Relaxed surfaces of Co5AlSi2 (P4/mmm)

Miller indices refer to the conventional cell with roughly a = 4.0 Å, c = 5.6 Å. A slab's termination, or an adsorbate's site, needn't be the most stable one. Unless it was free, the lattice is the bulk crystal's, which may come from another functional.

A (100) slab (3 Al, 15 Co and 6 Si atoms, net moment 18.5 μB), relaxed in r2SCAN with the first 8 atoms held:
24
Lattice="3.9392 0 0 0 5.5626 0 0 0 23.8679" pbc="T T F"
Co 0 0 10.949
Co 1.97 1.378 10.949
Si 0 2.781 10.949
Co 1.97 4.185 10.949
Si 1.97 0 12.919
Co 0 1.378 12.919
Al 1.97 2.781 12.919
Co 0 4.185 12.919
Co 0 0 7.044
Co 1.97 1.381 7.04
Si 0 2.781 7.018
Co 1.97 4.181 7.04
Si 1.97 0 8.926
Co 0 1.378 9.01
Al 1.97 2.781 8.964
Co 0 4.185 9.01
Co 0 0 14.881
Co 1.97 1.384 14.878
Si 0 2.781 14.913
Co 1.97 4.179 14.878
Si 1.97 0 16.847
Co 0 1.344 16.776
Co 0 4.218 16.776
Al 1.97 2.781 17.025

A (112) slab (6 Al, 30 Co and 12 Si atoms, net moment 36.9 μB), relaxed in r2SCAN:
48
Lattice="5.5708 0 0 0 7.8725 0 0 0 23.8792" pbc="T T F"
Al 2.785 1.951 6.851
Si 0 1.93 7.038
Si 0 5.913 7.009
Co 2.785 5.884 7.015
Co 1.361 3.935 7.102
Co 4.21 3.935 7.102
Co 1.378 7.842 7.065
Co 4.193 7.842 7.065
Si 2.785 7.87 8.938
Co 1.401 1.976 9.027
Co 4.169 1.976 9.027
Co 0 3.915 8.975
Si 2.785 3.926 8.951
Co 1.385 5.875 9
Co 4.186 5.875 9
Al 0 7.867 8.981
Co 1.391 3.919 10.943
Co 4.18 3.919 10.943
Co 1.4 0.004 10.959
Co 4.171 0.004 10.959
Si 0 1.955 10.958
Co 2.785 1.964 10.968
Si 0 5.913 10.97
Al 2.785 5.896 10.957
Co 1.385 1.944 12.921
Co 4.186 1.944 12.921
Al 0 3.924 12.922
Si 2.785 3.908 12.909
Co 1.395 5.901 12.936
Co 4.176 5.901 12.936
Co 0 7.856 12.912
Si 2.785 7.865 12.921
Si 0 1.951 14.941
Al 2.785 1.953 14.898
Co 1.4 3.945 14.879
Co 4.171 3.945 14.879
Si 0 5.895 14.928
Co 2.785 5.905 14.904
Co 1.384 7.845 14.852
Co 4.187 7.845 14.852
Si 2.785 0.018 16.842
Co 1.407 1.978 16.814
Co 4.164 1.978 16.814
Co 1.425 5.885 16.777
Co 4.146 5.885 16.777
Co 0 3.936 16.864
Si 2.785 3.908 16.87
Al 0 7.869 17.029

A (113) slab (7 Al, 35 Co and 14 Si atoms, net moment 42.7 μB), relaxed in r2SCAN with the first 20 atoms held:
56
Lattice="5.5708 0 0 2.7854 10.0384 0 0 0 24.4276" pbc="T T F"
Co 2.785 8.484 10.472
Si 5.571 8.484 10.472
Co 1.393 0.368 10.847
Co 4.178 0.368 10.847
Si 2.785 2.305 11.244
Al 5.571 2.305 11.244
Co 1.393 4.242 11.64
Co 4.178 4.242 11.64
Si 2.785 6.165 12.015
Co 5.571 6.165 12.015
Co 4.178 8.088 12.39
Co 6.964 8.088 12.39
Si 2.785 10.025 12.787
Al 5.571 10.025 12.787
Co 1.393 1.924 13.184
Co 4.178 1.924 13.184
Co 2.785 3.846 13.559
Si 5.571 3.846 13.559
Co 4.178 5.769 13.934
Co 6.964 5.769 13.934
Co 1.392 1.199 7.121
Co 4.179 1.199 7.121
Co 5.571 3.044 7.439
Si 2.785 3.113 7.397
Co 1.407 4.978 7.817
Co 4.164 4.978 7.817
Al 5.571 6.932 8.016
Si 2.785 6.891 8.228
Co 4.158 8.866 8.572
Co 6.983 8.866 8.572
Co 2.785 0.714 8.86
Si 5.571 0.764 8.936
Co 1.414 2.691 9.356
Co 4.157 2.691 9.356
Al 2.785 4.637 9.705
Si 5.571 4.633 9.668
Co 4.197 6.567 10.13
Co 6.945 6.567 10.13
Al 2.785 7.716 14.316
Si 5.571 7.686 14.366
Co 4.184 9.654 14.701
Co 6.958 9.654 14.701
Si 2.785 1.545 15.097
Co 5.571 1.543 15.098
Co 1.408 3.516 15.48
Co 4.163 3.516 15.48
Si 2.785 5.448 15.844
Al 5.571 5.435 16.077
Co 4.131 7.364 16.223
Co 7.011 7.364 16.223
Co 5.571 9.189 16.626
Si 2.785 9.251 16.636
Co 1.421 1.075 16.935
Co 4.15 1.075 16.935
Si 5.571 2.845 17.22
Al 2.785 2.971 17.422

A (312) slab (10 Al, 50 Co and 20 Si atoms, net moment 61.3 μB), relaxed in r2SCAN with the first 24 atoms held:
80
Lattice="7.8725 0 0 -0.0116 9.6442 0 0 0 25.3993" pbc="T T F"
Si 1.971 1.611 11.563
Si 5.907 1.611 11.563
Co 1.959 4.015 11.568
Co 5.914 4.03 11.557
Al 1.965 6.433 11.563
Co 5.902 6.433 11.563
Co 5.889 8.837 11.568
Co 1.972 8.852 11.557
Al 0.006 0.005 12.7
Co 3.942 0.005 12.7
Co 0.012 2.423 12.694
Co 3.93 2.408 12.705
Si 0 4.827 12.7
Si 3.936 4.827 12.7
Co 3.943 7.245 12.694
Co 7.86 7.23 12.705
Co 1.983 0.817 13.831
Co 5.901 0.802 13.842
Co 1.971 3.22 13.837
Al 5.907 3.22 13.837
Co 1.959 5.624 13.842
Co 5.914 5.639 13.831
Si 1.965 8.042 13.837
Si 5.902 8.042 13.837
Co 5.914 3.19 7.138
Co 5.88 5.642 7.134
Co 5.887 0.775 7.19
Si 5.838 8.043 7.168
Al 0.116 6.415 8.008
Si 3.958 1.589 8.183
Si 7.831 1.587 8.173
Co 3.982 3.985 8.177
Co 7.828 3.983 8.239
Co 3.965 6.442 8.201
Co 3.868 8.837 8.225
Co 7.853 8.845 8.203
Co 1.953 0.075 9.126
Co 1.947 2.421 9.23
Si 1.973 4.838 9.227
Si 5.901 4.822 9.289
Co 1.989 7.265 9.274
Al 5.885 9.624 9.338
Co 5.918 2.398 9.381
Co 5.91 7.207 9.381
Co 0.023 0.816 10.446
Co 0.027 3.22 10.426
Al 3.913 3.21 10.423
Co 3.935 5.628 10.438
Co 7.863 5.626 10.427
Si 0.023 8.04 10.41
Si 3.911 8.044 10.417
Co 3.912 0.8 10.468
Co 3.908 8.852 14.941
Si 0.046 1.634 14.973
Si 3.931 1.621 14.965
Co 0.026 4.042 14.979
Co 3.919 4.015 14.975
Co 0.022 6.433 14.958
Al 3.921 6.434 14.993
Co 0.022 8.826 14.969
Co 5.932 2.431 16.05
Co 5.93 7.263 16.03
Co 5.914 0.019 16.051
Co 2.014 2.398 16.11
Si 5.902 4.844 16.118
Co 1.946 7.204 16.147
Si 2.005 4.798 16.212
Al 1.95 9.62 16.298
Co 4.017 0.833 17.135
Co 0.021 5.66 17.13
Co 7.774 0.82 17.168
Co 3.967 3.242 17.229
Si 3.943 8.066 17.194
Co 3.969 5.681 17.267
Si 7.843 8.057 17.254
Al 0.123 3.24 17.392
Co 5.881 8.895 18.21
Si 5.858 1.653 18.26
Co 5.882 4.01 18.289
Al 5.991 6.473 18.419
